Relaxed structures from a DFT study of the Frank partial of vacancy type in AlSb (F-43m)

They can include metastable forms and reference structures, such as a clean host or a free molecule. Learned potentials proposed many of the starting structures, and made any amorphous part.

A clean dipole's atoms and cell (156 Al and 156 Sb atoms, net moment 0.4 μB), relaxed in r2SCAN:
312
Lattice="23.8019 -23.243 -2.0217 21.6412 23.243 2.296 0 0 8.7394" pbc="T T T"
Al 14.817 -11.703 0.122
Sb 14.807 -9.037 0.093
Al 17.378 -8.358 0.131
Al 9.75 -7.566 0.105
Sb 24.878 -5.815 0.145
Sb 17.371 -5.708 0.108
Sb 9.751 -4.876 0.105
Al 19.892 -4.892 0.122
Al 4.819 -3.307 0.073
Sb 19.812 -2.238 0.071
Sb 27.152 -2.22 0.087
Al 22.294 -1.356 0.08
Sb 4.945 -0.546 0.057
Al 2.389 0.426 0.063
Sb 22.352 -20.095 0.214
Al 24.931 -19.204 0.215
Sb 24.945 -16.503 0.197
Sb 17.223 -16.43 0.174
Al 19.796 -15.614 0.182
Al 27.48 -15.541 0.206
Sb 19.84 -12.923 0.165
Sb 27.505 -12.824 0.192
Al 22.386 -12.063 0.175
Al 29.945 -11.62 0.207
Sb 22.395 -9.387 0.159
Sb 30.02 -8.932 0.191
Al 24.911 -8.475 0.169
Al 32.449 -7.669 0.217
Sb 32.547 -4.99 0.176
Al 27.354 -4.835 0.152
Al 12.37 -4.47 0.208
Al 14.959 -1.182 0.199
Al 10.167 -0.448 0.176
Sb 37.447 -7.902 0.304
Sb 39.99 -4.109 0.346
Al 34.903 -3.542 0.36
Sb 42.616 -0.453 0.378
Al 40.058 0.452 0.42
Sb 35.015 -0.767 0.567
Sb 12.428 -1.875 0.837
Al 32.737 0.205 1.733
Sb 30.989 -1.794 2.228
Sb 25.882 1.283 2.223
Al 28.334 2.181 2.165
Sb 6.329 3.161 2.247
Al 31.179 5.185 2.238
Sb 8.685 7.369 2.246
Al 16.025 -15.373 2.348
Sb 16.035 -12.681 2.328
Al 18.603 -11.961 2.343
Sb 18.604 -9.292 2.327
Sb 10.973 -8.602 2.291
Al 21.14 -8.472 2.337
Al 13.597 -8.157 2.308
Sb 21.112 -5.809 2.318
Sb 13.632 -5.536 2.299
Sb 28.708 -5.536 2.343
Al 23.617 -4.928 2.322
Al 16.177 -4.801 2.307
Sb 5.989 -4.375 2.262
Al 31.167 -4.402 2.346
Al 8.581 -3.756 2.279
Sb 23.467 -2.274 2.285
Sb 16.233 -2.173 2.292
Al 25.934 -1.354 2.263
Al 18.705 -1.312 2.291
Sb 8.616 -1.002 2.276
Sb 1.072 -0.462 2.264
Al 6.245 0.341 2.263
Sb 18.64 1.334 2.277
Al 13.4 2.081 2.274
Al 21.1 2.234 2.263
Al 8.652 4.629 2.253
Sb 13.684 4.715 2.269
Sb 28.552 4.775 2.262
Sb 21.115 4.892 2.278
Al 16.156 5.688 2.279
Al 23.612 5.757 2.272
Sb 31.243 7.834 2.305
Sb 16.145 8.355 2.286
Sb 23.633 8.413 2.294
Al 11.063 8.751 2.262
Al 26.171 9.194 2.299
Al 18.635 9.33 2.294
Sb 11.138 11.429 2.259
Sb 26.197 11.846 2.327
Sb 18.656 12.009 2.311
Al 28.789 12.452 2.346
Al 13.581 12.636 2.299
Al 21.184 12.911 2.32
Sb 21.232 15.597 2.341
Al 16.136 16.424 2.337
Al 23.789 16.439 2.349
Sb 26.249 -20.094 2.406
Al 21.032 -19.205 2.394
Sb 21.087 -16.512 2.37
Sb 28.785 -16.413 2.397
Al 23.644 -15.625 2.378
Al 31.178 -15.101 2.406
Sb 23.677 -12.936 2.362
Sb 31.247 -12.398 2.396
Al 26.202 -11.98 2.373
Al 33.642 -11.084 2.418
Sb 26.223 -9.294 2.356
Sb 33.746 -8.404 2.409
Al 28.693 -8.194 2.371
Al 33.876 8.244 2.419
Sb 33.867 10.94 2.412
Sb 28.791 15.131 2.367
Sb 23.872 19.139 2.362
Al 18.74 20.079 2.367
Al 36.143 -7.096 2.49
Sb 36.206 -4.362 2.539
Al 38.692 -3.223 2.534
Sb 36.162 3.229 2.468
Al 38.763 4.085 2.496
Sb 38.761 -0.482 2.622
Al 43.945 0.441 2.551
Al 36.197 0.395 2.712
Sb 12.426 -1.875 3.742
Al 32.105 1.613 3.923
Sb 29.506 1.354 4.344
Al 12.368 -4.468 4.384
Al 4.819 -3.307 4.449
Sb 27.151 -2.22 4.443
Al 14.957 -1.181 4.382
Al 29.58 -1.243 4.407
Al 10.163 -0.446 4.378
Sb 22.267 1.301 4.446
Sb 11.524 1.805 4.444
Al 24.728 2.2 4.414
Al 5.014 4.08 4.434
Sb 10.087 4.209 4.442
Sb 32.388 4.192 4.417
Sb 17.223 -16.431 4.536
Al 19.796 -15.615 4.549
Sb 19.84 -12.923 4.529
Al 22.386 -12.064 4.541
Al 14.817 -11.703 4.524
Sb 22.395 -9.387 4.523
Sb 14.807 -9.037 4.53
Al 24.912 -8.476 4.534
Al 17.379 -8.358 4.517
Al 9.75 -7.567 4.467
Sb 24.878 -5.816 4.508
Sb 17.372 -5.708 4.509
Sb 32.548 -4.991 4.548
Sb 9.75 -4.877 4.459
Al 19.893 -4.892 4.507
Al 27.354 -4.835 4.518
Sb 19.813 -2.238 4.513
Al 22.295 -1.357 4.486
Sb 4.945 -0.546 4.469
Al 2.389 0.427 4.46
Sb 14.972 1.411 4.46
Al 17.451 2.231 4.463
Sb 24.818 4.844 4.455
Sb 17.424 4.877 4.462
Al 12.444 5.524 4.454
Al 27.337 5.651 4.451
Al 19.9 5.799 4.464
Sb 12.412 8.142 4.45
Sb 27.395 8.278 4.482
Sb 19.892 8.461 4.477
Al 30.006 8.801 4.492
Al 14.882 9.193 4.471
Al 22.407 9.33 4.481
Sb 30.016 11.46 4.531
Sb 14.894 11.863 4.484
Sb 22.428 11.998 4.504
Al 24.975 12.795 4.514
Al 17.388 12.881 4.497
Sb 25.009 15.471 4.534
Sb 17.429 15.57 4.52
Al 27.588 16.16 4.549
Al 19.966 16.497 4.528
Sb 20.035 19.189 4.548
Al 22.605 20.069 4.549
Sb 22.348 -20.093 4.584
Al 24.927 -19.201 4.585
Sb 24.943 -16.501 4.568
Al 27.478 -15.536 4.577
Sb 27.505 -12.821 4.563
Al 29.946 -11.621 4.578
Sb 30.02 -8.932 4.562
Al 32.45 -7.67 4.588
Al 35.031 4.447 4.619
Sb 35.096 7.177 4.619
Al 32.629 11.959 4.589
Sb 37.447 -7.9 4.673
Sb 39.99 -4.109 4.715
Al 34.904 -3.543 4.731
Sb 42.617 -0.454 4.741
Sb 40.085 3.171 4.688
Al 40.06 0.449 4.786
Sb 35.014 -0.768 4.938
Al 32.733 0.201 6.102
Al 28.336 2.183 6.535
Sb 6.012 -4.367 6.631
Al 8.617 -3.772 6.649
Sb 30.979 -1.795 6.596
Al 25.965 -1.351 6.633
Sb 8.82 -1.048 6.646
Sb 1.044 -0.465 6.634
Al 6.367 0.307 6.633
Sb 18.634 1.335 6.647
Sb 25.885 1.285 6.593
Al 13.388 2.058 6.643
Al 21.099 2.226 6.633
Sb 6.347 3.146 6.617
Al 8.649 4.638 6.623
Sb 13.682 4.697 6.639
Sb 28.554 4.776 6.632
Sb 21.111 4.887 6.647
Al 31.18 5.186 6.609
Al 16.154 5.679 6.649
Al 23.609 5.755 6.642
Sb 8.685 7.374 6.616
Al 11.062 8.756 6.631
Sb 11.137 11.433 6.629
Sb 21.085 -16.51 6.741
Al 23.643 -15.623 6.749
Al 16.029 -15.395 6.718
Sb 23.674 -12.933 6.732
Sb 16.048 -12.712 6.698
Al 18.609 -11.971 6.713
Al 26.2 -11.979 6.744
Sb 18.616 -9.304 6.697
Sb 26.22 -9.292 6.726
Sb 10.968 -8.585 6.66
Al 21.149 -8.48 6.707
Al 28.69 -8.193 6.74
Al 13.555 -7.993 6.677
Sb 21.127 -5.818 6.688
Sb 28.705 -5.534 6.712
Sb 13.542 -5.31 6.668
Al 23.628 -4.934 6.692
Al 16.137 -4.758 6.676
Al 31.164 -4.401 6.715
Sb 23.51 -2.279 6.654
Sb 15.998 -2.127 6.661
Al 18.538 -1.307 6.66
Sb 31.243 7.835 6.676
Sb 16.143 8.349 6.655
Sb 23.631 8.411 6.664
Al 26.17 9.193 6.669
Al 18.633 9.328 6.663
Sb 26.197 11.844 6.698
Sb 18.655 12.007 6.681
Al 28.789 12.452 6.715
Al 13.58 12.637 6.668
Al 21.183 12.91 6.69
Sb 28.791 15.13 6.733
Sb 21.232 15.596 6.712
Al 16.136 16.425 6.706
Al 23.788 16.439 6.72
Sb 23.872 19.139 6.736
Al 18.74 20.079 6.735
Sb 26.249 -20.094 6.77
Al 21.031 -19.203 6.765
Sb 28.785 -16.413 6.762
Al 31.178 -15.101 6.777
Sb 31.247 -12.398 6.766
Al 33.643 -11.085 6.789
Sb 33.747 -8.404 6.78
Sb 36.163 3.229 6.837
Al 33.876 8.244 6.79
Sb 33.868 10.94 6.782
Al 36.144 -7.096 6.86
Sb 36.208 -4.362 6.909
Al 38.694 -3.223 6.904
Al 43.928 0.443 6.922
Al 38.764 4.085 6.861
Sb 38.766 -0.482 6.992
Al 36.2 0.395 7.08
Al 32.104 1.611 8.29
Sb 29.506 1.352 8.714
Al 29.581 -1.244 8.785
Sb 22.268 1.301 8.816
Sb 14.972 1.409 8.832
Sb 11.525 1.804 8.834
Al 17.451 2.23 8.832
Al 24.728 2.201 8.783
Al 5.014 4.079 8.794
Sb 10.087 4.208 8.808
Sb 32.388 4.19 8.787
Sb 24.82 4.846 8.823
Sb 17.424 4.877 8.835
Al 12.444 5.524 8.82
Al 27.339 5.654 8.82
Al 19.9 5.799 8.834
Sb 12.411 8.141 8.817
Sb 19.893 8.462 8.847
Al 14.882 9.193 8.839
Sb 27.399 8.282 8.852
Al 30.01 8.808 8.862
Al 22.407 9.331 8.851
Sb 30.023 11.47 8.901
Sb 14.893 11.862 8.853
Sb 22.429 12 8.873
Al 24.976 12.798 8.883
Al 17.388 12.88 8.866
Sb 25.015 15.474 8.904
Sb 17.428 15.569 8.889
Al 27.596 16.166 8.918
Al 19.964 16.495 8.897
Sb 20.03 19.186 8.918
Al 22.598 20.066 8.919
Al 35.03 4.444 8.988
Sb 35.096 7.173 8.989
Al 32.639 11.97 8.959
Sb 40.083 3.175 9.059

A clean dipole's atoms and cell (154 Al and 154 Sb atoms), relaxed in r2SCAN:
308
Lattice="22.8591 -23.2273 -2.2034 22.1694 23.2273 2.2088 0 0 8.7394" pbc="T T T"
Al 11.052 -4.117 -0.117
Sb 20.59 -20 -0.03
Al 23.188 -19.195 -0.03
Sb 23.363 -16.512 -0.026
Al 25.95 -15.689 -0.031
Al 18.309 -15.383 -0.027
Sb 26.026 -12.998 0.012
Sb 18.377 -12.707 -0.024
Al 28.585 -12.112 0.042
Al 20.94 -11.968 -0.012
Al 13.372 -11.418 -0.007
Sb 20.963 -9.296 -0.011
Sb 13.409 -8.747 0.015
Al 23.502 -8.506 0.005
Al 15.986 -8.105 0.007
Al 8.416 -7.367 -0.02
Al 38.274 -6.634 0.041
Sb 23.48 -5.837 -0.004
Sb 16.025 -5.446 0.028
Al 25.991 -5.011 0.014
Sb 8.476 -4.686 -0.03
Al 18.573 -4.721 0.007
Sb 38.316 -3.903 0.036
Al 3.588 -3.298 0.001
Al 40.915 -3.019 0.019
Sb 26.011 -2.354 -0.021
Sb 18.611 -2.066 0.029
Al 28.481 -1.441 0.045
Al 21.136 -1.268 0.017
Sb 3.824 -0.596 0.029
Sb 41.09 -0.313 -0.007
Sb 28.577 -9.411 0.051
Sb 35.821 -7.818 0.087
Sb 30.995 -5.567 0.087
Al 33.063 -3.812 0.131
Al 31 -8.217 0.153
Al 32.082 -1.82 1.402
Al 10.542 8.374 1.983
Sb 24.467 -20.118 2.148
Sb 27.237 -16.595 2.147
Al 29.831 -15.728 2.127
Sb 32.618 0.65 2.145
Sb 8.306 6.657 2.132
Al 19.333 -19.074 2.159
Sb 19.511 -16.38 2.16
Al 22.091 -15.602 2.16
Sb 29.878 -12.979 2.249
Sb 22.167 -12.92 2.175
Sb 14.594 -12.414 2.164
Al 24.725 -12.114 2.187
Al 17.17 -11.748 2.168
Sb 24.725 -9.44 2.196
Sb 17.21 -9.087 2.17
Al 27.249 -8.588 2.216
Sb 9.617 -8.36 2.166
Al 19.761 -8.349 2.18
Al 12.183 -7.691 2.168
Sb 27.175 -5.931 2.207
Sb 19.78 -5.686 2.178
Sb 12.205 -4.985 2.168
Al 22.303 -4.894 2.189
Al 29.599 -4.909 2.221
Al 14.787 -4.404 2.165
Sb 4.807 -4.297 2.175
Al 7.397 -3.593 2.172
Al 37.035 -3.013 2.241
Sb 22.347 -2.231 2.177
Sb 14.729 -1.722 2.156
Al 24.855 -1.414 2.174
Al 17.341 -1.091 2.167
Sb 7.741 -0.884 2.171
Sb 37.227 -0.235 2.192
Al 5.252 0.273 2.172
Al 42.464 0.536 2.17
Sb 25.004 1.237 2.168
Sb 17.398 1.547 2.153
Al 27.529 2.046 2.172
Al 19.966 2.331 2.17
Sb 5.538 2.999 2.171
Al 8.181 3.831 2.155
Sb 35.193 3.849 2.188
Al 37.772 4.464 2.188
Sb 27.617 4.679 2.176
Sb 12.41 4.944 2.151
Sb 20.076 4.985 2.176
Al 30.217 5.244 2.155
Al 14.96 5.801 2.185
Al 22.627 5.766 2.177
Sb 37.905 7.146 2.18
Sb 30.314 7.905 2.164
Sb 22.766 8.427 2.18
Sb 15.26 8.478 2.155
Al 32.9 8.53 2.157
Al 25.31 9.194 2.183
Al 17.76 9.432 2.151
Sb 32.954 11.199 2.178
Sb 25.391 11.857 2.195
Sb 17.913 12.115 2.232
Al 27.961 12.531 2.185
Al 20.436 12.975 2.214
Sb 28.015 15.208 2.192
Sb 20.501 15.659 2.222
Al 23.058 16.466 2.209
Sb 23.173 19.15 2.212
Sb 32.366 -8.903 2.342
Al 34.533 -7.133 2.304
Sb 34.586 -4.358 2.295
Sb 29.64 -2.303 2.253
Sb 10.636 11.116 2.308
Al 12.885 12.692 2.264
Al 32.275 -11.661 2.369
Al 35.106 1.276 3
Sb 11.985 7.79 4.072
Sb 20.601 -20.002 4.344
Al 23.203 -19.2 4.343
Sb 23.363 -16.516 4.343
Al 25.948 -15.693 4.337
Al 18.307 -15.382 4.346
Al 13.371 -11.419 4.334
Sb 13.408 -8.748 4.321
Al 15.986 -8.107 4.331
Sb 16.025 -5.448 4.303
Al 18.572 -4.72 4.344
Al 3.584 -3.296 4.349
Sb 18.615 -2.064 4.307
Al 21.141 -1.267 4.336
Sb 3.813 -0.594 4.313
Al 1.311 0.42 4.339
Sb 21.253 1.389 4.319
Al 31.303 1.606 4.316
Al 23.788 2.18 4.34
Al 4.218 3.928 4.343
Sb 31.441 4.271 4.326
Al 34.03 4.933 4.345
Sb 19.021 8.564 4.34
Al 14.045 9.384 4.349
Sb 26.004 -13 4.373
Sb 18.38 -12.707 4.36
Al 28.546 -12.096 4.404
Al 20.944 -11.968 4.365
Sb 28.552 -9.398 4.404
Sb 20.966 -9.297 4.373
Al 23.507 -8.509 4.387
Al 30.952 -8.171 4.441
Al 8.418 -7.369 4.356
Al 38.307 -6.623 4.418
Sb 23.481 -5.841 4.385
Sb 30.967 -5.537 4.394
Al 25.993 -5.019 4.401
Sb 8.478 -4.689 4.369
Sb 38.338 -3.906 4.421
Al 33.064 -3.827 4.437
Al 40.937 -3.027 4.396
Sb 25.998 -2.363 4.375
Sb 41.17 -0.331 4.377
Al 8.939 0.014 4.437
Al 38.644 0.594 4.372
Sb 28.69 1.149 4.381
Al 16.326 2.458 4.429
Sb 9.356 2.721 4.357
Sb 38.918 3.349 4.362
Al 11.984 3.565 4.387
Sb 23.853 4.837 4.358
Sb 16.32 5.084 4.37
Al 26.399 5.604 4.359
Al 18.859 5.907 4.368
Sb 34.096 7.585 4.357
Al 36.698 8.144 4.365
Sb 26.524 8.252 4.364
Al 29.108 8.884 4.354
Al 21.554 9.375 4.359
Sb 29.171 11.553 4.369
Sb 21.659 12.047 4.393
Al 31.752 12.187 4.369
Al 24.202 12.832 4.383
Al 16.67 13.047 4.405
Sb 24.279 15.511 4.391
Sb 16.712 15.735 4.422
Al 26.85 16.236 4.381
Al 19.257 16.599 4.403
Sb 19.334 19.282 4.402
Al 21.922 20.102 4.391
Sb 22.12 22.795 4.377
Sb 35.853 -7.77 4.496
Al 11.052 -4.117 4.453
Al 28.467 -1.457 4.457
Al 13.695 -0.881 4.505
Sb 14.202 12.038 4.454
Sb 13.831 1.699 5.027
Sb 11.15 -1.489 5.079
Al 32.063 -1.79 5.618
Al 35.092 1.288 5.631
Al 10.788 7.068 6.276
Sb 24.477 -20.114 6.534
Al 19.331 -19.071 6.524
Sb 27.242 -16.584 6.518
Sb 19.512 -16.38 6.528
Al 29.834 -15.7 6.513
Al 22.093 -15.604 6.53
Sb 22.176 -12.923 6.548
Sb 14.576 -12.395 6.533
Al 17.153 -11.725 6.537
Sb 17.18 -9.051 6.54
Sb 9.616 -8.375 6.538
Al 19.74 -8.335 6.549
Al 12.216 -7.847 6.538
Sb 19.746 -5.668 6.546
Sb 12.302 -5.209 6.538
Al 14.875 -4.584 6.533
Sb 4.765 -4.301 6.543
Al 7.338 -3.581 6.537
Sb 22.288 -2.215 6.549
Sb 15.03 -1.966 6.518
Al 24.808 -1.408 6.547
Al 17.527 -1.13 6.535
Sb 7.479 -0.848 6.53
Sb 37.196 -0.214 6.537
Al 5.054 0.265 6.538
Sb 32.622 0.635 6.464
Sb 17.644 1.509 6.527
Al 20.136 2.335 6.538
Sb 5.437 2.949 6.536
Al 8.054 3.713 6.525
Sb 35.191 3.842 6.5
Al 37.768 4.462 6.531
Sb 27.608 4.685 6.548
Sb 20.106 4.989 6.545
Al 30.212 5.244 6.504
Al 22.645 5.778 6.547
Al 14.992 5.881 6.542
Sb 8.167 6.447 6.512
Sb 37.904 7.145 6.55
Sb 30.313 7.905 6.538
Sb 22.765 8.436 6.545
Sb 15.328 8.519 6.5
Al 25.311 9.197 6.547
Al 17.817 9.45 6.539
Sb 29.879 -12.931 6.574
Al 24.736 -12.118 6.566
Sb 24.742 -9.444 6.571
Sb 32.286 -8.702 6.649
Al 27.268 -8.593 6.6
Sb 27.205 -5.938 6.584
Al 29.654 -4.964 6.61
Al 22.274 -4.881 6.557
Al 37.015 -2.99 6.591
Sb 29.694 -2.35 6.626
Al 42.496 0.532 6.568
Sb 24.96 1.244 6.55
Al 27.495 2.055 6.565
Sb 12.407 5.005 6.613
Al 32.899 8.53 6.558
Sb 32.953 11.199 6.56
Sb 25.396 11.858 6.565
Sb 17.902 12.132 6.584
Al 27.964 12.532 6.557
Al 20.43 12.983 6.575
Sb 28.017 15.208 6.567
Sb 20.496 15.667 6.587
Al 23.054 16.47 6.574
Sb 23.168 19.154 6.573
Al 32.162 -11.381 6.708
Al 34.508 -7.047 6.668
Sb 34.536 -4.279 6.669
Al 12.97 12.77 6.685
Sb 10.794 11.149 6.855
Sb 11.151 -1.489 7.995
Sb 13.829 1.685 7.967
Sb 11.557 8.665 8.236
Al 13.707 -0.889 8.538
Al 8.925 -0.001 8.634
Al 16.314 2.463 8.615
Al 38.553 0.671 8.727
Sb 28.758 1.157 8.728
Al 31.395 1.627 8.682
Al 23.773 2.18 8.747
Sb 9.328 2.698 8.697
Al 11.966 3.45 8.743
Sb 38.902 3.39 8.73
Al 4.228 3.935 8.736
Sb 31.423 4.281 8.691
Sb 23.851 4.835 8.734
Al 34.024 4.816 8.713
Sb 16.315 5.088 8.723
Al 26.397 5.605 8.736
Al 18.856 5.902 8.724
Sb 34.115 7.501 8.726
Al 36.696 8.15 8.734
Sb 26.512 8.251 8.735
Sb 19.037 8.558 8.725
Al 29.096 8.874 8.724
Al 14.134 9.39 8.676
Al 21.565 9.375 8.736
Sb 29.163 11.541 8.739
Al 31.738 12.186 8.74
Al 26.836 16.233 8.75
Al 1.328 0.422 8.752
Sb 21.243 1.388 8.76
Sb 14.273 12.029 8.843
Sb 21.648 12.047 8.758
Al 24.194 12.828 8.751
Al 16.723 13.056 8.794
Sb 24.268 15.505 8.758
Sb 16.727 15.74 8.804
Al 19.27 16.603 8.782
Sb 19.35 19.287 8.784
Al 21.94 20.107 8.767
Sb 22.166 22.799 8.762
